Relaxed crystal structures

CaMnRuSi2 (P4/nmm), relaxed in r2SCAN:
{"group": "P4/nmm", "origin": 2, "cell": {"a": 4.166, "c": 10.005}, "sites": [["Ca", "2c", 0.25, 0.25, 0.7578], ["Mn", "2b", 0.75, 0.25, 0.5], ["Ru", "2a", 0.75, 0.25, 0], ["Si", "2c", 0.25, 0.25, 0.1104], ["Si", "2c", 0.25, 0.25, 0.3609]]}

Ca2Mn2NiSi3 (P4/nmm), relaxed in r2SCAN:
{"group": "P4/nmm", "origin": 2, "cell": {"a": 4.064, "c": 17.335}, "sites": [["Ca", "2c", 0.25, 0.25, 0.8627], ["Ca", "2c", 0.25, 0.25, 0.4302], ["Mn", "4f", 0.75, 0.25, 0.2906], ["Ni", "2a", 0.75, 0.25, 0], ["Si", "2c", 0.25, 0.25, 0.0633], ["Si", "2c", 0.25, 0.25, 0.2071], ["Si", "2c", 0.25, 0.25, 0.6222]]}

Ca2MnCuSi2 (P4/nmm), relaxed in r2SCAN:
{"group": "P4/nmm", "origin": 2, "cell": {"a": 4.167, "c": 13.781}, "sites": [["Ca", "2c", 0.25, 0.25, 0.8256], ["Ca", "2c", 0.25, 0.25, 0.3464], ["Mn", "2a", 0.75, 0.25, 0], ["Cu", "2b", 0.75, 0.25, 0.5], ["Si", "2c", 0.25, 0.25, 0.1078], ["Si", "2c", 0.25, 0.25, 0.5926]]}

Mg2MnCuSi2 (P4/nmm), relaxed in r2SCAN:
{"group": "P4/nmm", "origin": 2, "cell": {"a": 3.91, "c": 12.649}, "sites": [["Mg", "2c", 0.25, 0.25, 0.8262], ["Mg", "2c", 0.25, 0.25, 0.3399], ["Mn", "2a", 0.75, 0.25, 0], ["Cu", "2b", 0.75, 0.25, 0.5], ["Si", "2c", 0.25, 0.25, 0.1198], ["Si", "2c", 0.25, 0.25, 0.6135]]}

Sr2MnCuSi2 (P4/nmm), relaxed in r2SCAN:
{"group": "P4/nmm", "origin": 2, "cell": {"a": 4.312, "c": 14.568}, "sites": [["Sr", "2c", 0.25, 0.25, 0.8287], ["Sr", "2c", 0.25, 0.25, 0.3467], ["Mn", "2a", 0.75, 0.25, 0], ["Cu", "2b", 0.75, 0.25, 0.5], ["Si", "2c", 0.25, 0.25, 0.0991], ["Si", "2c", 0.25, 0.25, 0.5843]]}

Ca2MnCuSi2 (P-4m2), relaxed in r2SCAN:
{"group": "P-4m2", "cell": {"a": 4.158, "c": 6.946}, "sites": [["Ca", "2g", 0, 0.5, 0.3281], ["Mn", "1a", 0, 0, 0], ["Cu", "1b", 0.5, 0.5, 0], ["Si", "2g", 0, 0.5, 0.7997]]}

Ca2MnCuSi2 (Pccm), relaxed in r2SCAN:
{"group": "Pccm", "cell": {"a": 5.919, "b": 6.821, "c": 5.932}, "sites": [["Ca", "4q", 0.2565, 0.6725, 0], ["Mn", "2e", 0, 0, 0.25], ["Cu", "2f", 0.5, 0, 0.25], ["Si", "4q", 0.2523, 0.1986, 0]]}
